Relaxed surfaces of Ti3Nb4Ba8O24 (P-3m1)

Miller indices refer to the conventional cell with roughly a = 5.8 Å, c = 18.8 Å. A slab's termination, or an adsorbate's site, needn't be the most stable one. Unless it was free, the lattice is the bulk crystal's, which may come from another functional.

A (0001) slab (8 Ba, 4 Nb, 24 O and 3 Ti atoms), relaxed in r2SCAN with the first 19 atoms held:
39
Lattice="5.7391 0 0 -2.8696 4.9702 0 0 0 32.9211" pbc="T T F"
Ba 0 0 13.026
O -1.421 2.493 13.033
O 1.421 2.493 13.033
O 0 4.955 13.033
Ti 0 3.313 14.163
O 0 1.654 15.315
Ba 2.87 1.657 15.33
O -1.437 4.143 15.315
O 1.437 4.143 15.315
Ti 0 0 16.461
O 1.432 0.827 17.606
O 4.307 0.827 17.606
Ba 0 3.313 17.591
O 2.87 3.316 17.606
Ti 2.87 1.657 18.758
Ba 0 0 19.895
O 2.87 0.015 19.888
O 1.448 2.477 19.888
O 4.291 2.477 19.888
Ba 2.87 1.657 8.129
O 0 1.628 8.401
O -1.459 4.156 8.401
O 1.459 4.156 8.401
Nb 0 0 9.233
Ba 0 3.313 10.5
O 1.468 0.848 10.732
O 4.271 0.848 10.732
O 2.87 3.275 10.732
Nb 2.87 1.657 11.791
Nb 0 3.313 21.13
O 0 1.696 22.189
O -1.401 4.122 22.189
O 1.401 4.122 22.189
Ba 2.87 1.657 22.421
Nb 0 0 23.688
O 1.41 0.814 24.52
O 4.329 0.814 24.52
O 2.87 3.342 24.52
Ba 0 3.313 24.792

A (10-10) slab (24 Ba, 12 Nb, 72 O and 9 Ti atoms), relaxed in r2SCAN with the first 43 atoms held:
117
Lattice="5.7391 0 0 0 18.7952 0 0 0 30.7262" pbc="T T F"
O 1.448 3.427 12.886
O 4.291 3.427 12.886
O 1.421 15.368 12.87
O 4.318 15.368 12.87
Ti 2.87 2.298 13.706
O 0 5.716 13.683
Ba 2.87 5.907 13.706
Ba 2.87 10.235 13.706
O 0 10.75 13.726
Nb 2.87 14.111 13.706
O 0 17.649 13.709
Ba 2.87 17.664 13.706
O 1.432 1.146 14.536
O 4.307 1.146 14.536
O 1.418 8.045 14.545
O 4.322 8.045 14.545
O 1.455 13.079 14.523
O 4.285 13.079 14.523
O 2.87 3.427 15.348
Ti 0 0 15.363
Ba 0 3.434 15.363
Nb 0 7.206 15.363
Nb 0 11.59 15.363
Ba 0 15.361 15.363
O 2.87 15.368 15.379
O 1.455 5.716 16.203
O 4.285 5.716 16.203
O 1.418 10.75 16.181
O 4.322 10.75 16.181
O 1.432 17.649 16.19
O 4.307 17.649 16.19
O 0 1.146 17.017
Ba 2.87 1.131 17.02
Nb 2.87 4.684 17.02
O 0 8.045 17
Ba 2.87 8.561 17.02
Ba 2.87 12.888 17.02
O 0 13.079 17.043
Ti 2.87 16.497 17.02
O 1.448 15.368 17.84
O 4.291 15.368 17.84
O 1.421 3.427 17.856
O 4.318 3.427 17.856
O 0.001 15.195 7.489
O 0.002 3.138 7.648
O 2.868 10.678 8.507
Ba 0.002 5.725 8.613
Ba 0.002 10.01 8.709
Ba 0.001 17.593 8.675
Nb 0.002 14.106 8.916
O 2.87 5.588 8.968
O 2.87 17.53 8.988
Ti 0 2.183 9.055
O 1.514 13.116 9.326
O 4.232 13.111 9.325
O 1.357 7.959 9.388
O 4.387 7.957 9.394
O 1.455 1.088 9.508
O 4.284 1.089 9.508
Nb 2.87 7.158 10.108
Nb 2.87 11.538 10.075
O 0 15.377 10.299
Ti 2.871 18.739 10.266
O 0 3.434 10.39
Ba 2.87 3.502 10.438
Ba 2.872 15.358 10.526
O 1.422 10.776 10.953
O 4.317 10.775 10.953
O 1.376 5.711 11.24
O 4.362 5.71 11.241
O 1.381 17.623 11.255
O 4.356 17.623 11.256
O 2.867 7.958 11.864
Ba 0 8.435 11.931
Ba 0 1.156 12.143
O 2.869 1.16 12.125
Nb 0 4.74 12.071
Ba 0 12.769 12.068
O 2.87 13.099 12.064
Ti 0.001 16.604 12.134
Ti 0.001 2.191 18.592
Ba 0 17.639 18.583
O 2.869 17.635 18.601
O 2.87 5.697 18.662
Ba 0 6.026 18.658
Nb 0 14.055 18.655
Ba 0 10.36 18.795
O 2.867 10.838 18.863
O 1.381 1.172 19.471
O 4.356 1.172 19.47
O 1.376 13.084 19.486
O 4.362 13.085 19.485
O 1.422 8.019 19.773
O 4.317 8.02 19.773
Ba 2.872 3.438 20.2
Ba 2.87 15.294 20.288
O 0 15.361 20.337
O 0 3.418 20.427
Ti 2.871 0.056 20.46
Nb 2.87 11.637 20.618
Nb 2.87 7.257 20.652
O 1.455 17.707 21.218
O 4.284 17.707 21.218
O 1.357 10.836 21.338
O 4.387 10.838 21.332
O 1.514 5.68 21.4
O 4.232 5.685 21.401
O 2.87 1.265 21.738
Ti 0 16.613 21.672
Nb 0.002 4.689 21.81
O 2.87 13.208 21.758
Ba 0.002 8.785 22.017
Ba 0.001 1.202 22.051
Ba 0.002 13.07 22.113
O 2.868 8.117 22.219
O 0.002 15.658 23.078
O 0.001 3.6 23.237

A (0001) slab (16 Ba, 8 Nb, 48 O and 6 Ti atoms), relaxed in r2SCAN with the first 40 atoms held:
78
Lattice="5.7391 0 0 -2.8696 4.9702 0 0 0 51.7163" pbc="T T F"
Ti 0 0 16.461
O 1.432 0.827 17.606
O 4.307 0.827 17.606
Ba 0 3.313 17.591
O 2.87 3.316 17.606
Ti 2.87 1.657 18.758
Ba 0 0 19.895
O 2.87 0.015 19.888
O 1.448 2.477 19.888
O 4.291 2.477 19.888
Nb 0 3.313 21.145
O 0 1.68 22.177
O -1.415 4.13 22.177
O 1.415 4.13 22.177
Ba 2.87 1.657 22.368
Nb 0 0 23.666
O 1.418 0.818 24.506
O 4.322 0.818 24.506
O 2.87 3.333 24.506
Ba 0 3.313 25.021
Ba 2.87 1.657 26.695
O 0 1.637 27.21
O -1.452 4.152 27.21
O 1.452 4.152 27.21
Nb 0 0 28.05
Ba 0 3.313 29.348
O 1.455 0.84 29.54
O 4.285 0.84 29.54
O 2.87 3.291 29.54
Nb 2.87 1.657 30.571
Ba 0 0 31.821
O -1.421 2.493 31.828
O 1.421 2.493 31.828
O 0 4.955 31.828
Ti 0 3.313 32.958
O 0 1.654 34.11
Ba 2.87 1.657 34.125
O -1.437 4.143 34.11
O 1.437 4.143 34.11
Ti 0 0 35.256
Ba 2.87 1.657 8.132
O 0 1.628 8.405
O -1.459 4.156 8.405
O 1.459 4.156 8.405
Nb 0 0 9.236
Ba 0 3.313 10.501
O 1.469 0.848 10.736
O 4.27 0.848 10.736
O 2.87 3.274 10.736
Nb 2.87 1.657 11.797
Ba 0 0 13.019
O -1.422 2.492 13.039
O 1.422 2.492 13.039
O 0 4.956 13.039
Ti 0 3.313 14.164
O 0 1.653 15.315
Ba 2.87 1.657 15.336
O -1.438 4.144 15.315
O 1.438 4.144 15.315
O 1.432 0.827 36.401
O 4.307 0.827 36.401
Ba 0 3.313 36.38
O 2.87 3.317 36.401
Ti 2.87 1.657 37.553
Ba 0 0 38.697
O 2.87 0.015 38.677
O 1.447 2.478 38.677
O 4.292 2.478 38.677
Nb 0 3.313 39.919
O 0 1.696 40.98
O -1.401 4.122 40.98
O 1.401 4.122 40.98
Ba 2.87 1.657 41.215
Nb 0 0 42.48
O 1.41 0.814 43.311
O 4.329 0.814 43.311
O 2.87 3.342 43.311
Ba 0 3.313 43.584
